Relaxed surfaces of Ta2C (P-3m1)

Miller indices refer to the conventional cell with roughly a = 3.1 Å, c = 4.9 Å. A slab's termination, or an adsorbate's site, needn't be the most stable one. Unless it was free, the lattice is the bulk crystal's, which may come from another functional.

A (01-16) slab (14 C and 28 Ta atoms), relaxed in r2SCAN:
42
Lattice="3.1103 0 0 0 16.9005 0 0 0 27.0113" pbc="T T F"
Ta 1.555 1.208 7.618
Ta 0 3.797 8.301
C 0 16.825 8.373
Ta 1.555 6.38 9.062
C 1.555 2.608 9.211
Ta 1.555 15.755 9.423
Ta 0 8.961 9.837
C 0 5.176 9.959
Ta 0 1.394 10.145
Ta 1.555 11.561 10.615
C 1.555 7.748 10.732
Ta 1.555 3.952 10.899
Ta 0 14.097 11.36
C 0 10.326 11.506
Ta 0 6.523 11.667
Ta 1.555 16.683 12.173
C 1.555 12.869 12.312
Ta 1.555 9.092 12.44
Ta 0 2.362 12.998
C 0 15.449 13.095
Ta 0 11.647 13.232
Ta 1.555 4.939 13.78
C 1.555 1.137 13.916
Ta 1.555 14.223 14.014
Ta 0 7.494 14.571
C 0 3.716 14.699
Ta 0 16.803 14.838
Ta 1.555 10.063 15.345
C 1.555 6.259 15.506
Ta 1.555 2.488 15.651
Ta 0 12.633 16.113
C 0 8.837 16.28
Ta 0 5.024 16.397
Ta 1.555 15.191 16.866
C 1.555 11.409 17.052
Ta 1.555 7.625 17.175
Ta 0 0.83 17.589
C 0 13.977 17.8
Ta 0 10.205 17.95
C 1.555 16.66 18.639
Ta 1.555 12.788 18.71
Ta 0 15.377 19.393

A (11-24) slab (11 C and 22 Ta atoms), relaxed in r2SCAN:
33
Lattice="5.3872 0 0 0 7.9451 0 0 0 24.601" pbc="T T F"
C 0.169 3.164 7.526
Ta 0.89 1.18 7.605
Ta 4.564 4.985 7.722
C 2.659 1.843 8.392
Ta 1.874 3.848 8.538
Ta 3.543 7.811 8.502
Ta 4.44 2.614 9.335
Ta 0.878 6.561 9.342
C 5.361 0.628 9.404
Ta 1.748 1.417 10.431
Ta 3.596 5.372 10.359
C 2.684 7.365 10.379
Ta 4.494 0.214 11.317
Ta 0.896 4.139 11.3
C 0.005 6.153 11.333
Ta 3.585 2.943 12.287
C 2.694 4.932 12.301
Ta 1.803 6.921 12.314
Ta 0.893 1.705 13.284
C 5.382 3.711 13.268
Ta 4.491 5.725 13.301
Ta 3.64 0.502 14.17
C 2.703 2.499 14.222
Ta 1.791 4.492 14.242
C 0.026 1.291 15.197
Ta 4.509 3.303 15.259
Ta 0.947 7.25 15.266
Ta 1.844 2.053 16.099
Ta 3.513 6.016 16.063
C 2.729 0.076 16.209
Ta 0.823 4.879 16.879
Ta 4.498 0.739 16.996
C 5.218 6.699 17.075

A (02-25) slab (13 C and 26 Ta atoms), relaxed in r2SCAN:
39
Lattice="3.1103 0 0 -1.5551 16.7064 0 0 0 25.4199" pbc="T T F"
Ta 1.555 1.403 7.595
C 1.555 16.647 7.881
Ta 0 10.87 8.399
Ta 0 15.299 8.544
C 1.555 9.396 8.667
Ta 0 3.659 9.09
Ta 0 8.014 9.295
C 1.555 2.22 9.547
Ta 1.555 13.068 9.816
Ta 0 0.756 10.042
C 0 11.603 10.35
Ta 1.555 5.846 10.61
Ta 1.555 10.143 10.842
C 0 4.365 11.108
Ta 0 15.255 11.429
Ta 1.555 2.903 11.585
C 1.555 13.788 11.899
Ta 0 7.98 12.25
Ta 0 12.323 12.367
C 1.555 6.514 12.71
Ta 0 0.706 13.053
Ta 0 5.048 13.17
C 0 15.947 13.521
Ta 1.555 10.125 13.835
Ta 1.555 14.48 13.991
C 0 8.663 14.312
Ta 1.555 2.885 14.578
Ta 1.555 7.183 14.81
C 0 1.426 15.07
Ta 0 12.273 15.378
Ta 0 16.667 15.604
C 1.555 10.808 15.872
Ta 0 5.015 16.125
Ta 0 9.37 16.33
C 1.555 3.633 16.753
Ta 1.555 14.436 16.876
Ta 0 2.159 17.021
C 0 13.088 17.539
Ta 1.555 11.626 17.825

A (12-34) slab (14 C and 28 Ta atoms), relaxed in r2SCAN:
42
Lattice="7.311 0 0 -3.3414 7.2083 0 0 0 25.6168" pbc="T T F"
C 1.948 5.216 7.708
Ta -0.099 4.851 7.762
Ta 4.052 5.262 8.049
C -0.008 0.084 8.416
Ta 1.815 7.166 8.401
Ta 2.142 0.149 8.813
Ta -0.154 2.129 9.083
C 1.986 2.231 9.239
Ta 4.109 2.408 9.55
Ta 1.82 4.333 9.741
C 3.977 4.547 10.048
Ta -1.18 4.669 10.317
Ta 3.776 6.642 10.636
C -1.356 6.796 10.869
Ta 0.825 6.919 11.093
Ta 1.796 1.703 11.425
C 3.965 1.838 11.621
Ta 6.133 1.985 11.883
Ta 3.779 3.964 12.136
C -1.366 4.099 12.419
Ta 0.81 4.242 12.648
Ta -1.539 6.224 12.969
C 0.637 6.367 13.198
Ta 2.804 6.502 13.48
Ta 3.791 1.273 13.733
C 5.959 1.42 13.996
Ta 0.817 1.556 14.192
Ta -1.553 3.547 14.524
C 0.628 3.67 14.747
Ta 2.806 3.825 14.98
Ta 0.452 5.798 15.3
C 2.606 5.919 15.568
Ta -2.548 6.134 15.876
Ta 5.815 0.85 16.066
C 0.627 1.027 16.378
Ta 2.767 1.129 16.533
Ta 0.471 3.109 16.804
C 2.621 3.175 17.201
Ta 4.767 3.301 17.216
Ta 2.531 5.204 17.567
C 4.634 5.25 17.909
Ta -0.629 5.616 17.855

A (01-15) slab (12 C and 24 Ta atoms), relaxed in r2SCAN:
36
Lattice="3.1103 0 0 -1.5551 14.3463 0 0 0 26.8412" pbc="T T F"
Ta 1.555 1.249 7.618
C 1.555 14.272 8.302
Ta 0 3.801 8.439
C 1.555 2.561 9.283
Ta 1.555 6.342 9.331
Ta 0 13.145 9.29
Ta 0 1.297 10.15
C 0 5.09 10.164
Ta 0 8.902 10.249
Ta 1.555 3.815 11.039
C 1.555 7.618 11.072
Ta 1.555 11.386 11.133
Ta 0 6.333 11.94
C 0 10.107 12.019
Ta 0 13.921 12.087
Ta 1.555 8.834 12.873
C 1.555 12.638 12.941
Ta 0 2.107 13.049
Ta 0 11.362 13.792
C 1.555 0.831 13.9
Ta 1.555 4.635 13.969
C 0 3.363 14.822
Ta 1.555 13.895 14.755
Ta 0 7.137 14.901
Ta 1.555 2.084 15.708
C 1.555 5.851 15.77
Ta 1.555 9.655 15.802
Ta 0 4.568 16.593
C 0 8.38 16.677
Ta 0 12.172 16.692
Ta 1.555 7.127 17.511
Ta 0 0.325 17.551
C 1.555 10.909 17.559
Ta 0 9.669 18.402
C 0 13.544 18.539
Ta 1.555 12.221 19.223

A (01-14) slab (10 C and 20 Ta atoms), relaxed in r2SCAN:
30
Lattice="3.1103 0 0 0 11.854 0 0 0 26.5364" pbc="T T F"
Ta 1.555 1.298 7.613
C 0 11.777 8.189
Ta 0 3.784 8.621
Ta 1.555 10.577 9.089
C 1.555 2.482 9.367
Ta 1.555 6.273 9.718
Ta 0 1.153 10.138
C 0 4.939 10.44
Ta 0 8.687 10.792
Ta 1.555 3.588 11.213
C 1.555 7.344 11.575
Ta 1.555 11.136 11.939
Ta 0 6.007 12.328
C 0 9.79 12.693
Ta 0 1.729 13.092
Ta 1.555 8.452 13.444
C 1.555 0.39 13.843
Ta 1.555 4.173 14.208
Ta 0 10.898 14.598
C 0 2.837 14.961
Ta 0 6.593 15.323
Ta 1.555 1.494 15.744
C 1.555 5.242 16.096
Ta 1.555 9.028 16.398
Ta 0 3.908 16.818
C 0 7.698 17.169
Ta 0 11.457 17.447
Ta 1.555 6.397 17.915
C 1.555 10.257 18.347
Ta 0 8.882 18.923

A (11-25) slab (13 C and 26 Ta atoms), relaxed in r2SCAN:
39
Lattice="5.3872 0 0 2.6936 9.2137 0 0 0 25.3568" pbc="T T F"
Ta 0.89 0.742 7.619
C 5.573 2.721 7.756
Ta 4.592 4.505 8.138
Ta 6.23 8.561 8.377
C 2.668 1.299 8.493
Ta 1.887 3.289 8.839
Ta 3.573 7.246 9.135
C 5.352 0.002 9.35
Ta 4.452 1.974 9.495
Ta 6.275 5.91 9.915
C 5.36 7.919 10.181
Ta 1.741 0.681 10.457
Ta 3.601 4.639 10.791
C 2.694 6.611 11.011
Ta 7.174 8.608 11.216
Ta 6.286 3.315 11.6
C 5.399 5.307 11.847
Ta 4.499 7.278 12.053
Ta 3.58 2.006 12.457
C 2.694 3.99 12.678
Ta 1.807 5.974 12.9
Ta 0.889 0.703 13.304
C 5.376 2.674 13.509
Ta 4.489 4.666 13.756
Ta 6.294 8.587 14.141
C 2.694 1.37 14.346
Ta 1.786 3.342 14.566
Ta 3.646 7.3 14.9
C 0.027 0.062 15.176
Ta 4.499 2.071 15.442
Ta 6.322 6.006 15.862
C 5.423 7.979 16.007
Ta 1.814 0.735 16.222
Ta 3.5 4.691 16.518
C 2.719 6.682 16.864
Ta 7.238 8.634 16.98
Ta 6.182 3.475 17.218
C 5.201 5.259 17.601
Ta 4.497 7.239 17.738

A (10-16) slab (14 C and 28 Ta atoms), relaxed in r2SCAN:
42
Lattice="3.1103 0 0 0 16.9005 0 0 0 26.4862" pbc="T T F"
Ta 0 16.299 7.597
C 0 1.387 8.232
Ta 1.555 13.707 8.31
Ta 0 3.33 8.855
C 1.555 15.754 8.959
Ta 0 11.134 9.065
Ta 1.555 0.91 9.626
C 0 13.193 9.73
Ta 1.555 8.553 9.826
Ta 0 15.259 10.415
Ta 0 5.943 10.548
C 1.555 10.616 10.479
C 0 8.045 11.228
Ta 1.555 12.688 11.177
Ta 1.555 3.364 11.344
Ta 0 10.12 11.927
C 1.555 5.465 11.995
Ta 0 0.799 12.2
Ta 1.555 7.547 12.677
C 0 2.892 12.82
Ta 1.555 15.127 13.024
Ta 0 4.98 13.462
C 1.555 0.314 13.666
Ta 0 12.559 13.81
Ta 1.555 2.407 14.286
C 0 14.641 14.491
Ta 1.555 9.986 14.559
Ta 0 16.742 15.142
Ta 0 7.419 15.309
C 1.555 12.062 15.258
Ta 1.555 14.164 15.938
C 0 9.491 16.007
Ta 1.555 4.847 16.071
Ta 0 11.553 16.66
C 1.555 6.914 16.756
Ta 0 2.296 16.86
Ta 1.555 8.972 17.421
C 0 4.352 17.528
Ta 1.555 16.776 17.631
Ta 0 6.399 18.176
C 1.555 1.819 18.255
Ta 1.555 3.808 18.889
